Relaxed point defects in LaMg3P3 (Pnma)

Each is one defect in a periodic cell, named by the atoms that it adds and removes. Nearby atoms may have rearranged, and its site needn't be the most stable one. Unless it was free, the lattice is the bulk crystal's, which may come from another functional.

One P vacancy (La12Mg36P35, charge +1), loosely relaxed in r2SCAN+rVV10:
83
Lattice="0 0 -11.9753 0 -12.4177 0 -12.4744 0 0" pbc="T T T"
Mg -11.572 -11.383 -11.416
P -1.69 -11.381 -11.362
Mg -11.588 -7.261 -11.428
Mg -11.588 -3.09 -11.429
P -1.741 -7.25 -11.321
P -1.74 -3.096 -11.319
La -4.338 -9.29 -11.189
La -4.359 -5.164 -11.159
La -4.34 -1.056 -11.189
P -7.296 -9.313 -10.694
P -7.323 -5.173 -10.706
P -7.301 -1.027 -10.7
Mg -9.737 -9.428 -10.187
Mg -9.754 -5.177 -10.188
Mg -9.743 -0.922 -10.184
Mg -6.987 -11.381 -9.19
P -10.68 -7.307 -9.063
Mg -7.106 -7.238 -9.146
Mg -7.109 -3.106 -9.15
P -10.681 -3.046 -9.066
P -4.34 -11.384 -8.891
P -4.486 -7.234 -8.902
P -4.488 -3.111 -8.9
Mg -1.425 -11.382 -8.836
Mg -0.828 -7.25 -8.824
Mg -0.828 -3.098 -8.822
Mg -3.513 -5.172 -7.773
Mg -3.526 -9.251 -7.74
Mg -3.526 -1.097 -7.738
P -1.053 -9.34 -7.298
P -1.064 -5.173 -7.268
P -1.053 -1.008 -7.295
La -10.562 -5.174 -6.803
P -8.032 -11.382 -6.734
La -10.605 -9.241 -6.719
La -10.614 -1.102 -6.717
P -7.995 -7.228 -6.636
P -8.001 -3.113 -6.638
Mg -5.355 -11.382 -6.545
Mg -5.384 -7.226 -6.526
Mg -5.387 -3.118 -6.527
Mg -7.123 -9.318 -5.474
Mg -7.125 -1.027 -5.472
Mg -7.111 -5.171 -5.419
P -4.509 -9.313 -5.332
P -4.489 -5.172 -5.32
P -4.51 -1.032 -5.333
La -1.893 -11.382 -5.182
La -1.891 -7.237 -5.185
La -1.897 -3.109 -5.183
P -11.392 -11.383 -4.749
P -11.39 -7.246 -4.736
P -11.387 -3.103 -4.724
Mg -8.956 -11.381 -4.214
Mg -8.946 -7.238 -4.189
Mg -8.944 -3.105 -4.185
Mg -11.617 -9.32 -3.166
Mg -11.622 -1.024 -3.159
P -8.011 -9.32 -3.092
Mg -11.603 -5.178 -3.147
P -8.017 -5.173 -3.051
P -8.009 -1.023 -3.087
P -1.753 -9.313 -2.935
P -1.738 -5.173 -2.926
P -1.759 -1.034 -2.933
Mg -5.404 -9.319 -2.823
Mg -5.4 -5.175 -2.814
Mg -5.401 -1.031 -2.824
Mg -2.717 -11.381 -1.801
Mg -2.71 -7.24 -1.794
Mg -2.712 -3.109 -1.791
P -5.143 -11.385 -1.258
P -5.148 -7.246 -1.273
P -5.15 -3.104 -1.276
La -8.134 -11.377 -0.801
La -8.123 -7.261 -0.792
La -8.126 -3.102 -0.791
P -10.711 -9.312 -0.673
P -10.71 -1.038 -0.671
Mg -0.844 -9.301 -0.567
P -10.726 -5.177 -0.642
Mg -0.845 -1.045 -0.563
Mg -0.859 -5.174 -0.533

One La vacancy (La11Mg36P36, charge -3), loosely relaxed in r2SCAN+rVV10:
83
Lattice="0 0 -11.9753 0 -12.4177 0 -12.4744 0 0" pbc="T T T"
Mg -11.571 -11.39 -11.433
Mg -11.573 -7.233 -11.434
Mg -11.614 -3.102 -11.411
P -1.738 -11.368 -11.312
P -1.742 -7.251 -11.312
P -1.747 -3.1 -11.292
La -4.372 -5.177 -11.169
La -4.372 -1.013 -11.169
La -4.384 -9.314 -11.146
P -7.355 -9.308 -10.699
P -7.324 -5.159 -10.744
P -7.326 -1.042 -10.746
Mg -9.763 -5.138 -10.217
Mg -9.764 -1.067 -10.215
Mg -9.779 -9.31 -9.937
Mg -7.096 -3.1 -9.168
P -10.668 -11.464 -9.118
Mg -7.143 -11.407 -9.144
P -10.673 -7.158 -9.116
Mg -7.143 -7.213 -9.143
P -10.687 -3.103 -9.045
P -4.52 -11.392 -8.92
P -4.522 -7.231 -8.921
P -4.472 -3.101 -8.922
Mg -0.742 -11.316 -8.773
Mg -0.747 -7.31 -8.774
Mg -0.8 -3.101 -8.786
Mg -3.559 -9.312 -7.761
Mg -3.508 -5.187 -7.788
Mg -3.505 -1.017 -7.787
P -1.157 -9.315 -7.259
P -1.082 -5.179 -7.273
P -1.079 -1.026 -7.271
La -10.587 -5.33 -6.799
La -10.588 -0.88 -6.797
P -7.91 -11.48 -6.649
P -7.911 -7.141 -6.648
P -7.947 -3.1 -6.646
Mg -5.371 -11.406 -6.509
Mg -5.372 -7.215 -6.509
Mg -5.345 -3.1 -6.549
Mg -7.217 -9.311 -5.566
Mg -7.064 -5.144 -5.429
Mg -7.064 -1.058 -5.427
P -4.559 -9.31 -5.329
P -4.439 -5.145 -5.328
P -4.439 -1.056 -5.327
La -1.792 -11.338 -5.214
La -1.783 -7.282 -5.217
La -1.879 -3.091 -5.177
P -11.391 -3.102 -4.758
P -11.42 -11.462 -4.631
P -11.419 -7.154 -4.624
Mg -8.992 -11.359 -4.282
Mg -8.99 -7.261 -4.281
Mg -8.963 -3.102 -4.228
Mg -11.577 -9.311 -3.245
Mg -11.658 -5.127 -3.167
Mg -11.658 -1.073 -3.169
P -8.031 -9.311 -3.101
P -7.986 -5.176 -3.075
P -7.987 -1.028 -3.073
Mg -5.449 -9.312 -2.861
P -1.761 -9.312 -2.917
P -1.81 -5.156 -2.887
P -1.809 -1.044 -2.885
Mg -5.376 -5.17 -2.815
Mg -5.378 -1.033 -2.815
Mg -2.726 -11.362 -1.783
Mg -2.724 -7.259 -1.786
Mg -2.735 -3.1 -1.761
P -5.173 -11.37 -1.272
P -5.171 -7.255 -1.27
P -5.165 -3.102 -1.256
La -8.186 -11.354 -0.823
La -8.189 -7.269 -0.822
La -8.148 -3.109 -0.843
P -10.742 -5.138 -0.689
P -10.738 -1.068 -0.69
P -10.715 -9.312 -0.65
Mg -0.835 -9.31 -0.564
Mg -0.879 -5.176 -0.535
Mg -0.876 -1.026 -0.534

One Mg vacancy (La12Mg35P36, charge -2), loosely relaxed in r2SCAN+rVV10:
83
Lattice="0 0 -11.9753 0 -12.4177 0 -12.4744 0 0" pbc="T T T"
Mg -11.582 -7.275 -11.509
Mg -11.583 -3.078 -11.508
P -1.694 -7.308 -11.3
P -1.694 -3.039 -11.299
P -1.991 -11.384 -11.243
La -4.377 -9.366 -11.167
La -4.376 -5.166 -11.182
La -4.384 -0.982 -11.166
P -7.38 -9.329 -10.695
P -7.331 -5.175 -10.715
P -7.386 -1.017 -10.696
Mg -9.907 -9.446 -10.287
Mg -9.911 -0.907 -10.285
Mg -9.778 -5.177 -10.224
Mg -7.134 -7.264 -9.169
Mg -7.134 -3.086 -9.17
Mg -7.159 -11.383 -9.131
P -10.688 -7.262 -9.1
P -10.691 -3.095 -9.098
P -10.697 -11.384 -8.928
P -4.547 -11.385 -8.873
Mg -0.766 -11.386 -8.91
P -4.49 -7.249 -8.925
P -4.491 -3.101 -8.922
Mg -0.81 -7.255 -8.816
Mg -0.813 -3.098 -8.815
Mg -3.513 -9.327 -7.789
Mg -3.517 -5.175 -7.792
Mg -3.512 -1.025 -7.786
P -1.084 -9.318 -7.257
P -1.084 -5.176 -7.252
P -1.082 -1.034 -7.256
La -10.57 -9.336 -6.833
La -10.597 -5.18 -6.826
La -10.573 -1.019 -6.834
P -7.948 -11.384 -6.609
P -7.969 -7.24 -6.643
Mg -5.361 -7.243 -6.552
P -7.972 -3.112 -6.643
Mg -5.362 -3.108 -6.551
Mg -5.358 -11.385 -6.5
Mg -7.089 -9.304 -5.439
Mg -7.094 -5.176 -5.434
Mg -7.091 -1.047 -5.439
P -4.472 -9.298 -5.326
P -4.484 -5.176 -5.341
P -4.476 -1.053 -5.325
La -1.837 -11.384 -5.164
La -1.877 -7.263 -5.152
La -1.881 -3.074 -5.153
P -11.369 -11.383 -4.721
P -11.398 -7.231 -4.736
P -11.396 -3.119 -4.734
Mg -8.937 -11.383 -4.209
Mg -8.963 -7.232 -4.206
Mg -8.962 -3.119 -4.205
Mg -11.6 -9.303 -3.152
Mg -11.664 -5.175 -3.166
P -7.996 -9.301 -3.091
P -7.979 -5.176 -3.066
Mg -11.6 -1.046 -3.15
P -7.996 -1.049 -3.089
P -1.718 -9.351 -2.875
P -1.791 -5.172 -2.867
P -1.717 -0.998 -2.874
Mg -5.397 -9.309 -2.822
Mg -5.35 -5.175 -2.808
Mg -5.398 -1.044 -2.823
Mg -2.762 -11.384 -1.753
Mg -2.649 -7.312 -1.721
Mg -2.652 -3.036 -1.719
P -5.22 -11.386 -1.304
P -5.126 -7.256 -1.265
P -5.129 -3.097 -1.266
La -8.249 -11.384 -0.809
La -8.167 -7.283 -0.807
La -8.167 -3.081 -0.807
P -10.644 -9.279 -0.737
P -10.729 -5.177 -0.685
P -10.641 -1.076 -0.736
Mg -0.88 -5.174 -0.477
Mg -0.706 -9.557 -0.421
Mg -0.703 -0.793 -0.419

One interstitial La atom (La13Mg36P36, charge +3), loosely relaxed in r2SCAN+rVV10:
85
Lattice="0 0 -11.9753 0 -12.4177 0 -12.4744 0 0" pbc="T T T"
Mg -11.47 -11.481 -11.63
Mg -11.468 -7.15 -11.63
P -1.636 -11.338 -11.407
P -1.641 -7.289 -11.401
Mg -11.604 -3.106 -11.38
P -1.753 -3.103 -11.256
La -4.346 -9.309 -11.218
La -4.409 -5.134 -11.164
La -4.415 -1.07 -11.165
P -7.211 -9.312 -10.676
P -7.319 -5.183 -10.698
P -7.322 -1.024 -10.697
Mg -9.577 -9.316 -10.179
Mg -9.743 -5.174 -10.19
Mg -9.745 -1.038 -10.189
La -0.24 -9.313 -9.72
Mg -6.951 -11.41 -9.163
Mg -6.953 -7.216 -9.162
P -10.855 -11.389 -9.116
P -10.848 -7.243 -9.12
Mg -7.153 -3.104 -9.13
P -10.686 -3.107 -9.043
Mg -1.283 -11.994 -8.913
P -4.281 -11.424 -8.891
P -4.282 -7.204 -8.889
Mg -1.307 -6.651 -8.895
P -4.557 -3.106 -8.898
Mg -0.814 -3.109 -8.761
Mg -3.496 -9.314 -7.729
Mg -3.574 -5.058 -7.681
Mg -3.571 -1.152 -7.685
P -1.068 -9.309 -7.136
P -1.113 -5.042 -7.122
P -1.111 -1.172 -7.127
La -10.589 -5.161 -6.773
La -10.579 -1.067 -6.77
P -7.962 -11.381 -6.699
La -10.464 -9.321 -6.68
P -7.963 -7.25 -6.698
P -8.022 -3.106 -6.629
Mg -5.332 -11.397 -6.518
Mg -5.332 -7.232 -6.515
Mg -5.438 -3.105 -6.499
Mg -7.08 -9.315 -5.472
Mg -7.123 -5.182 -5.447
Mg -7.121 -1.029 -5.447
P -4.475 -9.314 -5.327
P -4.516 -5.162 -5.293
P -4.513 -1.047 -5.296
La -1.901 -11.41 -5.17
La -1.905 -7.206 -5.159
La -1.958 -3.102 -5.065
P -11.375 -11.393 -4.746
P -11.376 -7.237 -4.745
P -11.398 -3.106 -4.731
Mg -8.936 -11.4 -4.21
Mg -8.937 -7.231 -4.21
Mg -8.965 -3.106 -4.188
Mg -11.575 -9.316 -3.251
Mg -11.615 -5.159 -3.183
Mg -11.618 -1.053 -3.184
P -8.013 -9.316 -3.1
P -8.006 -5.179 -3.071
P -8.003 -1.034 -3.071
P -1.774 -9.313 -2.995
P -1.759 -5.173 -2.886
P -1.763 -1.039 -2.889
Mg -5.397 -9.317 -2.836
Mg -5.407 -5.168 -2.818
Mg -5.402 -1.047 -2.819
Mg -2.727 -11.391 -1.827
Mg -2.729 -7.238 -1.822
Mg -2.735 -3.106 -1.741
P -5.131 -11.384 -1.264
P -5.133 -7.25 -1.265
P -5.165 -3.109 -1.262
La -8.041 -11.404 -0.844
Mg -0.765 -9.313 -0.805
La -8.039 -7.233 -0.843
La -8.127 -3.108 -0.82
P -10.665 -9.316 -0.658
P -10.687 -5.089 -0.698
P -10.685 -1.126 -0.697
Mg -0.842 -5.121 -0.559
Mg -0.841 -1.091 -0.563

One interstitial Mg atom (La12Mg37P36, charge +2), loosely relaxed in r2SCAN+rVV10:
85
Lattice="0 0 -11.9753 0 -12.4177 0 -12.4744 0 0" pbc="T T T"
Mg -11.51 -11.427 -11.569
Mg -11.512 -7.202 -11.569
Mg -11.605 -3.107 -11.415
P -1.63 -11.272 -11.32
P -1.635 -7.353 -11.324
P -1.752 -3.105 -11.273
La -4.307 -9.317 -11.178
La -4.416 -5.142 -11.146
La -4.413 -1.053 -11.146
P -7.234 -9.311 -10.695
P -7.341 -5.187 -10.692
P -7.343 -1.024 -10.695
Mg -9.62 -9.313 -10.196
Mg -9.778 -5.207 -10.197
Mg -9.779 -1.008 -10.194
Mg -0.101 -9.314 -9.794
Mg -6.996 -11.394 -9.161
Mg -6.993 -7.233 -9.159
P -10.85 -11.308 -9.109
P -10.856 -7.322 -9.109
P -10.695 -3.108 -9.059
Mg -7.143 -3.106 -9.135
P -4.372 -11.416 -8.895
P -4.364 -7.215 -8.896
P -4.531 -3.104 -8.899
Mg -1.108 -11.682 -8.781
Mg -1.128 -6.952 -8.783
Mg -0.827 -3.106 -8.784
Mg -3.532 -9.318 -7.763
Mg -3.549 -5.103 -7.722
Mg -3.546 -1.106 -7.722
P -1.071 -9.321 -7.417
P -1.102 -5.096 -7.168
P -1.099 -1.119 -7.167
La -10.517 -9.317 -6.765
La -10.588 -5.158 -6.773
La -10.59 -1.064 -6.769
P -7.98 -11.386 -6.686
P -7.977 -7.243 -6.687
P -8.009 -3.105 -6.634
Mg -5.351 -11.397 -6.524
Mg -5.349 -7.233 -6.523
Mg -5.411 -3.105 -6.511
Mg -7.099 -9.315 -5.475
Mg -7.118 -5.179 -5.445
Mg -7.12 -1.033 -5.444
P -4.472 -9.315 -5.332
P -4.502 -5.168 -5.306
P -4.505 -1.043 -5.307
La -1.897 -11.409 -5.172
La -1.894 -7.222 -5.172
La -1.936 -3.096 -5.092
P -11.395 -11.389 -4.756
P -11.396 -7.239 -4.758
P -11.406 -3.107 -4.726
Mg -8.952 -11.392 -4.217
Mg -8.953 -7.236 -4.22
Mg -8.966 -3.107 -4.195
Mg -11.566 -9.313 -3.242
Mg -11.631 -5.171 -3.174
Mg -11.633 -1.042 -3.174
P -8.009 -9.313 -3.099
P -8.005 -5.182 -3.072
P -8.005 -1.033 -3.069
P -1.744 -9.316 -2.986
P -1.766 -5.186 -2.874
P -1.767 -1.023 -2.871
Mg -5.396 -9.317 -2.826
Mg -5.395 -5.173 -2.813
Mg -5.393 -1.04 -2.815
Mg -2.711 -11.363 -1.791
Mg -2.709 -7.266 -1.795
Mg -2.723 -3.105 -1.737
P -5.125 -11.382 -1.256
P -5.123 -7.253 -1.256
P -5.163 -3.106 -1.254
La -8.052 -11.391 -0.839
La -8.054 -7.238 -0.84
La -8.135 -3.117 -0.815
P -10.649 -9.315 -0.683
Mg -0.762 -9.314 -0.734
P -10.707 -5.132 -0.687
P -10.704 -1.083 -0.686
Mg -0.858 -5.169 -0.515
Mg -0.856 -1.041 -0.513

P in place of one Mg atom (La12Mg35P37, charge +3), loosely relaxed in r2SCAN+rVV10:
84
Lattice="0 0 -11.9753 0 -12.4177 0 -12.4744 0 0" pbc="T T T"
P -11.653 -11.386 -11.432
Mg -11.625 -7.241 -11.404
Mg -11.624 -3.108 -11.4
P -1.423 -11.382 -11.258
P -1.742 -7.244 -11.314
P -1.741 -3.104 -11.312
La -4.401 -9.234 -11.136
La -4.316 -5.164 -11.13
La -4.402 -1.12 -11.136
P -7.296 -9.292 -10.724
P -7.288 -5.176 -10.697
P -7.298 -1.053 -10.726
Mg -9.683 -9.252 -10.179
Mg -9.734 -5.176 -10.21
Mg -9.682 -1.099 -10.173
P -10.81 -11.383 -9.398
Mg -6.984 -11.382 -9.21
P -10.708 -7.249 -9.075
Mg -7.073 -7.227 -9.124
P -10.706 -3.104 -9.073
Mg -7.07 -3.123 -9.127
P -4.344 -11.385 -8.957
P -4.465 -7.236 -8.889
P -4.464 -3.112 -8.886
Mg -0.862 -7.238 -8.799
Mg -0.86 -3.117 -8.798
Mg -0.959 -11.386 -8.703
Mg -3.518 -9.289 -7.756
Mg -3.516 -1.062 -7.754
Mg -3.518 -5.175 -7.748
P -1.078 -9.307 -7.231
P -1.072 -5.178 -7.244
P -1.076 -1.049 -7.233
La -10.621 -9.248 -6.763
La -10.573 -5.183 -6.788
La -10.626 -1.115 -6.766
P -8.057 -11.386 -6.746
Mg -5.387 -11.385 -6.58
P -8.006 -7.244 -6.644
P -8.007 -3.108 -6.646
Mg -5.385 -7.248 -6.511
Mg -5.384 -3.103 -6.51
Mg -7.153 -9.329 -5.467
Mg -7.112 -5.175 -5.455
Mg -7.152 -1.024 -5.466
P -4.538 -9.341 -5.331
P -4.492 -5.176 -5.33
P -4.538 -1.01 -5.332
La -1.952 -11.385 -5.184
La -1.902 -7.225 -5.183
La -1.902 -3.115 -5.185
P -11.42 -11.385 -4.81
P -11.398 -7.259 -4.707
P -11.398 -3.09 -4.707
Mg -8.999 -11.385 -4.216
Mg -8.958 -7.241 -4.191
Mg -8.957 -3.112 -4.191
Mg -11.686 -9.38 -3.244
Mg -11.62 -5.176 -3.17
Mg -11.688 -0.971 -3.243
P -7.98 -5.178 -3.074
P -8.052 -9.327 -3.042
P -8.051 -1.026 -3.04
P -1.776 -9.319 -2.907
Mg -5.355 -5.177 -2.86
P -1.748 -5.174 -2.926
P -1.778 -1.034 -2.905
Mg -5.393 -9.339 -2.819
Mg -5.391 -1.016 -2.822
Mg -2.691 -11.384 -1.812
Mg -2.697 -7.224 -1.799
Mg -2.7 -3.128 -1.795
P -5.118 -7.239 -1.286
P -5.122 -3.116 -1.287
P -5.074 -11.388 -1.197
La -8.045 -11.383 -0.827
La -7.955 -7.191 -0.832
La -7.951 -3.175 -0.833
P -10.724 -5.175 -0.671
P -10.836 -9.64 -0.574
Mg -0.91 -9.264 -0.567
Mg -0.856 -5.174 -0.556
Mg -0.91 -1.086 -0.564
P -10.836 -0.716 -0.568

P in place of one Mg atom (La12Mg35P37, charge +1), loosely relaxed in r2SCAN+rVV10:
84
Lattice="0 0 -11.9753 0 -12.4177 0 -12.4744 0 0" pbc="T T T"
P -11.4 -11.39 -11.572
Mg -11.612 -7.283 -11.449
Mg -11.607 -3.071 -11.449
P -2.169 -11.381 -11.251
P -1.692 -7.304 -11.317
P -1.684 -3.04 -11.319
La -4.328 -5.167 -11.152
La -4.341 -9.352 -11.137
La -4.344 -0.992 -11.148
P -7.29 -9.313 -10.687
P -7.295 -5.174 -10.709
P -7.288 -1.032 -10.691
Mg -9.676 -9.261 -10.173
Mg -9.746 -5.177 -10.229
Mg -9.672 -1.094 -10.17
P -10.824 -11.387 -9.4
Mg -7.05 -11.383 -9.14
P -10.712 -7.247 -9.085
Mg -7.05 -7.231 -9.143
P -10.707 -3.107 -9.085
Mg -7.048 -3.118 -9.146
Mg -1.004 -11.386 -8.891
P -4.446 -7.238 -8.894
P -4.445 -3.11 -8.894
P -4.489 -11.386 -8.831
Mg -0.865 -7.244 -8.809
Mg -0.862 -3.107 -8.81
Mg -3.505 -5.175 -7.755
Mg -3.537 -9.311 -7.744
Mg -3.534 -1.042 -7.744
P -1.085 -9.328 -7.261
P -1.082 -1.027 -7.261
P -1.065 -5.176 -7.24
La -10.636 -9.272 -6.79
La -10.578 -5.182 -6.809
La -10.638 -1.096 -6.789
P -8.067 -11.386 -6.687
P -7.996 -7.229 -6.655
P -7.997 -3.123 -6.655
Mg -5.404 -11.386 -6.497
Mg -5.372 -7.241 -6.525
Mg -5.372 -3.111 -6.526
Mg -7.151 -9.307 -5.466
Mg -7.151 -1.047 -5.465
Mg -7.096 -5.175 -5.438
P -4.524 -9.312 -5.308
P -4.485 -5.176 -5.329
P -4.524 -1.04 -5.308
La -1.914 -11.386 -5.183
La -1.901 -7.239 -5.166
La -1.909 -3.103 -5.166
P -11.404 -11.386 -4.796
P -11.397 -7.257 -4.723
P -11.401 -3.093 -4.721
Mg -8.977 -11.386 -4.219
Mg -8.959 -7.222 -4.196
Mg -8.961 -3.13 -4.196
Mg -11.65 -9.363 -3.217
Mg -11.658 -5.178 -3.172
Mg -11.653 -0.988 -3.217
P -8.052 -9.305 -3.08
P -7.961 -5.176 -3.063
P -8.05 -1.049 -3.078
P -1.72 -9.353 -2.886
P -1.772 -5.174 -2.891
P -1.72 -0.996 -2.881
Mg -5.427 -9.309 -2.828
Mg -5.318 -5.178 -2.83
Mg -5.426 -1.045 -2.831
Mg -2.806 -11.383 -1.809
Mg -2.643 -7.292 -1.754
Mg -2.641 -3.057 -1.75
P -5.222 -11.387 -1.315
P -5.095 -7.252 -1.274
P -5.096 -3.105 -1.276
La -8.081 -11.382 -0.819
La -7.967 -7.238 -0.824
La -7.964 -3.121 -0.825
P -10.724 -5.182 -0.685
P -10.665 -9.505 -0.639
P -10.656 -0.852 -0.637
Mg -0.861 -5.175 -0.509
Mg -0.878 -9.531 -0.437
Mg -0.874 -0.814 -0.433

La in place of one Mg atom (La13Mg35P36, charge +1), relaxed in r2SCAN+rVV10:
84
Lattice="0 0 -11.9753 0 -12.4177 0 -12.4744 0 0" pbc="T T T"
Mg -11.536 -11.389 -11.568
P -1.743 -11.387 -11.612
Mg -11.598 -7.255 -11.419
Mg -11.599 -3.104 -11.419
P -1.74 -7.285 -11.293
P -1.742 -3.074 -11.295
La -4.361 -9.286 -11.195
La -4.375 -5.174 -11.155
La -4.361 -1.056 -11.196
P -7.295 -9.32 -10.696
P -7.325 -5.174 -10.707
P -7.293 -1.029 -10.695
Mg -9.737 -9.315 -10.204
Mg -9.758 -5.177 -10.184
Mg -9.736 -1.041 -10.204
Mg -7.022 -11.383 -9.163
P -10.701 -11.387 -9.11
P -10.698 -7.257 -9.056
Mg -7.101 -7.238 -9.147
P -10.698 -3.098 -9.057
Mg -7.099 -3.112 -9.147
P -4.291 -11.384 -8.865
La -1.119 -11.375 -8.912
P -4.493 -7.232 -8.9
P -4.492 -3.119 -8.899
Mg -0.831 -7.212 -8.79
Mg -0.832 -3.142 -8.793
Mg -3.52 -5.176 -7.763
Mg -3.545 -9.22 -7.695
Mg -3.545 -1.129 -7.696
P -1.084 -5.176 -7.249
P -1.09 -9.201 -7.132
P -1.09 -1.143 -7.142
La -10.554 -9.291 -6.777
La -10.591 -5.181 -6.786
La -10.554 -1.069 -6.779
P -7.948 -11.384 -6.679
P -7.992 -7.237 -6.638
P -7.991 -3.113 -6.64
Mg -5.33 -11.384 -6.498
Mg -5.394 -7.223 -6.519
Mg -5.392 -3.126 -6.518
Mg -7.106 -9.311 -5.451
Mg -7.105 -1.039 -5.452
Mg -7.118 -5.175 -5.423
P -4.504 -9.297 -5.305
P -4.498 -5.175 -5.312
P -4.503 -1.052 -5.304
La -1.89 -11.384 -5.09
La -1.907 -7.192 -5.128
La -1.896 -3.159 -5.13
P -11.377 -11.386 -4.751
P -11.386 -7.23 -4.718
P -11.385 -3.122 -4.72
Mg -8.943 -11.385 -4.217
Mg -8.957 -7.238 -4.192
Mg -8.956 -3.113 -4.194
Mg -11.605 -9.309 -3.205
Mg -11.604 -1.044 -3.206
P -8.014 -9.316 -3.082
Mg -11.612 -5.177 -3.138
P -8.005 -5.175 -3.052
P -8.013 -1.037 -3.082
P -1.761 -9.291 -2.961
P -1.76 -1.063 -2.961
P -1.755 -5.176 -2.855
Mg -5.42 -9.306 -2.818
Mg -5.395 -5.178 -2.812
Mg -5.419 -1.05 -2.818
Mg -2.764 -11.387 -1.901
Mg -2.723 -7.246 -1.761
Mg -2.724 -3.109 -1.764
P -5.168 -11.387 -1.275
P -5.157 -7.248 -1.264
P -5.157 -3.11 -1.262
La -8.098 -11.393 -0.822
La -8.124 -7.247 -0.806
La -8.125 -3.114 -0.805
P -10.694 -9.289 -0.694
P -10.694 -1.072 -0.694
Mg -0.83 -9.28 -0.629
P -10.733 -5.18 -0.639
Mg -0.83 -1.079 -0.63
Mg -0.87 -5.178 -0.49

Mg in place of one La atom (La11Mg37P36, charge -1), loosely relaxed in r2SCAN+rVV10:
84
Lattice="0 0 -11.9753 0 -12.4177 0 -12.4744 0 0" pbc="T T T"
Mg -11.593 -11.354 -11.377
Mg -11.598 -7.272 -11.375
Mg -11.578 -3.105 -11.419
P -1.742 -11.373 -11.325
P -1.748 -7.25 -11.327
P -1.723 -3.102 -11.308
La -4.352 -9.321 -11.169
La -4.361 -5.169 -11.167
La -4.36 -1.022 -11.165
P -7.322 -9.309 -10.702
P -7.323 -5.173 -10.721
P -7.326 -1.031 -10.724
Mg -9.756 -5.209 -10.157
Mg -9.757 -1.002 -10.155
Mg -9.733 -9.311 -10.024
Mg -7.099 -3.102 -9.157
Mg -7.063 -11.396 -9.15
Mg -7.062 -7.227 -9.15
P -10.744 -11.358 -8.989
P -10.753 -7.269 -8.986
P -10.673 -3.105 -9.049
P -4.458 -11.396 -8.908
P -4.456 -7.231 -8.912
P -4.476 -3.103 -8.916
Mg -0.877 -11.384 -8.807
Mg -0.89 -7.241 -8.808
Mg -0.802 -3.104 -8.794
Mg -3.59 -9.315 -7.766
Mg -3.506 -5.16 -7.775
Mg -3.501 -1.048 -7.774
P -1.183 -9.314 -7.292
P -1.073 -1.037 -7.252
P -1.078 -5.17 -7.248
Mg -11.193 -9.295 -6.831
La -10.569 -5.251 -6.784
La -10.573 -0.966 -6.781
P -7.902 -11.46 -6.669
P -7.902 -7.17 -6.67
P -7.954 -3.103 -6.641
Mg -5.355 -11.417 -6.512
Mg -5.354 -7.21 -6.513
Mg -5.351 -3.104 -6.538
Mg -7.162 -9.314 -5.553
Mg -7.073 -5.156 -5.436
Mg -7.073 -1.053 -5.432
P -4.512 -9.313 -5.333
P -4.444 -5.15 -5.312
P -4.443 -1.059 -5.312
La -1.888 -11.374 -5.192
La -1.888 -7.253 -5.191
La -1.868 -3.092 -5.178
P -11.393 -11.328 -4.781
P -11.395 -7.298 -4.781
P -11.385 -3.106 -4.714
Mg -8.956 -11.344 -4.29
Mg -8.957 -7.282 -4.293
Mg -8.952 -3.104 -4.22
Mg -11.585 -9.313 -3.19
Mg -11.599 -5.212 -3.19
Mg -11.6 -0.997 -3.19
P -8.005 -9.311 -3.102
P -8.022 -5.186 -3.085
P -8.021 -1.024 -3.08
Mg -5.419 -9.316 -2.85
P -1.754 -9.314 -2.922
P -1.737 -5.18 -2.911
P -1.737 -1.025 -2.907
Mg -5.407 -5.177 -2.815
Mg -5.405 -1.032 -2.817
Mg -2.715 -11.378 -1.785
Mg -2.712 -7.248 -1.79
Mg -2.693 -3.103 -1.779
P -5.156 -11.381 -1.276
P -5.151 -7.252 -1.276
P -5.143 -3.104 -1.276
La -8.145 -11.372 -0.833
La -8.147 -7.248 -0.83
La -8.134 -3.114 -0.811
P -10.704 -9.313 -0.631
Mg -0.844 -9.313 -0.564
P -10.721 -5.198 -0.639
P -10.717 -1.014 -0.641
Mg -0.847 -5.183 -0.539
Mg -0.845 -1.023 -0.537
